Relaxed crystal structures

GaAl3O6 (P-3m1), relaxed in r2SCAN:
{"group": "P-3m1", "cell": {"a": 3.001, "c": 11.916}, "sites": [["Ga", "1a", 0, 0, 0], ["Al", "1b", 0, 0, 0.5], ["Al", "2d", "1/3", "2/3", 0.2477], ["O", "2c", 0, 0, 0.2485], ["O", "2d", "1/3", "2/3", 0.0849], ["O", "2d", "1/3", "2/3", 0.5809]]}

GaAl3O6 (Pc), relaxed in r2SCAN:
{"group": "Pc", "cell": {"a": 7.083, "b": 4.813, "c": 5.174, "beta": 95.64}, "sites": [["Ga", "2a", 0.146, 0.2515, 0.708], ["Al", "2a", 0.3584, 0.2485, 0.2944], ["Al", "2a", 0.6502, 0.2513, 0.6971], ["Al", "2a", 0.8506, 0.2487, 0.287], ["O", "2a", 0.2633, 0.5553, 0.5008], ["O", "2a", 0.412, 0.0896, 0.6411], ["O", "2a", 0.0982, 0.1113, 0.3314], ["O", "2a", 0.7549, 0.9446, 0.4894], ["O", "2a", 0.6004, 0.403, 0.3397], ["O", "2a", 0.898, 0.4085, 0.6413]]}

GaAl3O6 (R32), relaxed in r2SCAN:
{"group": "R32", "cell": {"a": 4.816, "c": 26.228}, "sites": [["Ga", "6c", 0, 0, 0.0528], ["Al", "6c", 0, 0, 0.1987], ["Al", "6c", 0, 0, 0.301], ["Al", "6c", 0, 0, 0.4497], ["O", "9d", 0.6842, 0, 0], ["O", "18f", 0.2946, -0.0116, 0.249], ["O", "9e", 0.6933, 0, 0.5]]}

GaAl3O6 (P-1), relaxed in r2SCAN:
{"group": "P-1", "cell": {"a": 7.082, "b": 4.812, "c": 5.18, "alpha": 90.07, "beta": 95.7, "gamma": 89.98}, "sites": [["Ga", "2i", 0.8913, 0.7499, 0.9627], ["Al", "2i", 0.1028, 0.7501, 0.5498], ["Al", "2i", 0.4013, 0.7498, 0.9523], ["Al", "2i", 0.6016, 0.7502, 0.5425], ["O", "2i", -0.0018, 0.0562, 0.7403], ["O", "2i", 0.1585, 0.6066, 0.8994], ["O", "2i", 0.8448, 0.5943, 0.5901], ["O", "2i", 0.5005, 0.4448, 0.7508], ["O", "2i", 0.3473, 0.9045, 0.5967], ["O", "2i", 0.6453, 0.9077, 0.8984]]}

GaAl3O6 (I41/amd), relaxed in r2SCAN:
{"group": "I4_1/amd", "origin": 2, "cell": {"a": 5.743, "c": 22.572}, "sites": [["Ga", "8e", 0, 0.25, 0.2971], ["Al", "8c", 0, 0, 0], ["Al", "16h", 0, 0.0131, 0.1643], ["O", "16h", 0, 0.0262, 0.7504], ["O", "16h", 0, 0.0332, 0.5826], ["O", "16h", 0, 0.0344, 0.9175]]}

GaAl3O6 (I41/amd), relaxed in r2SCAN+rVV10:
{"group": "I4_1/amd", "origin": 2, "cell": {"a": 5.733, "c": 22.523}, "sites": [["Ga", "8e", 0, 0.25, 0.2973], ["Al", "8c", 0, 0, 0], ["Al", "16h", 0, 0.0132, 0.1643], ["O", "16h", 0, 0.0259, 0.7504], ["O", "16h", 0, 0.033, 0.5829], ["O", "16h", 0, 0.0341, 0.9176]]}
